Relaxed structures: FrCrSe2

The outermost plane of Fr on both faces of a (11-20) film of FrCrSe2 was replaced by Na or Cs. The film has 16 atoms in its cell. They relaxed, at the in-plane lattice that an earlier step gave it.

A (11-20) film of FrCrSe2, about 8 Å thick (on the ordered crystal's own axes), spin-polarized, relaxed in PBEsol:
16
Lattice="8.2641 -0.0002 0 -1.8168 6.461 0 0 0 18.8119" pbc="T T F"
Fr -0.908 3.231 5.822
Se 2.514 1.665 6.471
Se 3.934 4.796 6.471
Cr 4.132 0 7.027
Fr 0 0 8.218
Cr 3.224 3.23 8.365
Se 5.116 1.554 8.536
Se 1.331 4.907 8.536
Se 2.24 1.676 10.276
Se 4.208 4.785 10.276
Cr 4.132 0 10.447
Fr -0.908 3.231 10.594
Cr 3.224 3.23 11.785
Se 4.842 1.565 12.341
Se 1.605 4.895 12.341
Fr 0 0 12.99

A (11-20) film of FrCrSe2, about 8 Å thick (on the ordered crystal's own axes), with Na for the outermost Fr, spin-polarized, relaxed in PBEsol:
16
Lattice="8.2641 -0.0002 0 -1.8168 6.461 0 0 0 20.1672" pbc="T T F"
Se 2.493 1.687 7.205
Se 3.954 4.774 7.205
Na -0.908 3.231 7.277
Cr 4.132 0 7.708
Fr 0 0 8.843
Cr 3.224 3.23 9.048
Se 5.152 1.603 9.165
Se 1.295 4.858 9.165
Se 2.204 1.628 11.002
Se 4.243 4.833 11.002
Cr 4.132 0 11.12
Fr -0.908 3.231 11.324
Cr 3.224 3.23 12.459
Na 0 0 12.89
Se 4.863 1.544 12.962
Se 1.585 4.917 12.962

A (11-20) film of FrCrSe2, about 8 Å thick (on the ordered crystal's own axes), with Cs for the outermost Fr, spin-polarized, relaxed in PBEsol:
16
Lattice="8.2641 -0.0002 0 -1.8168 6.461 0 0 0 20.1672" pbc="T T F"
Cs -0.908 3.231 6.565
Se 2.506 1.666 7.153
Se 3.941 4.795 7.153
Cr 4.132 0 7.701
Fr 0 0 8.898
Cr 3.224 3.23 9.044
Se 5.117 1.555 9.211
Se 1.331 4.906 9.211
Se 2.239 1.676 10.957
Se 4.208 4.785 10.957
Cr 4.132 0 11.124
Fr -0.908 3.231 11.269
Cr 3.224 3.23 12.467
Se 4.85 1.565 13.014
Se 1.598 4.896 13.014
Cs 0 0 13.602
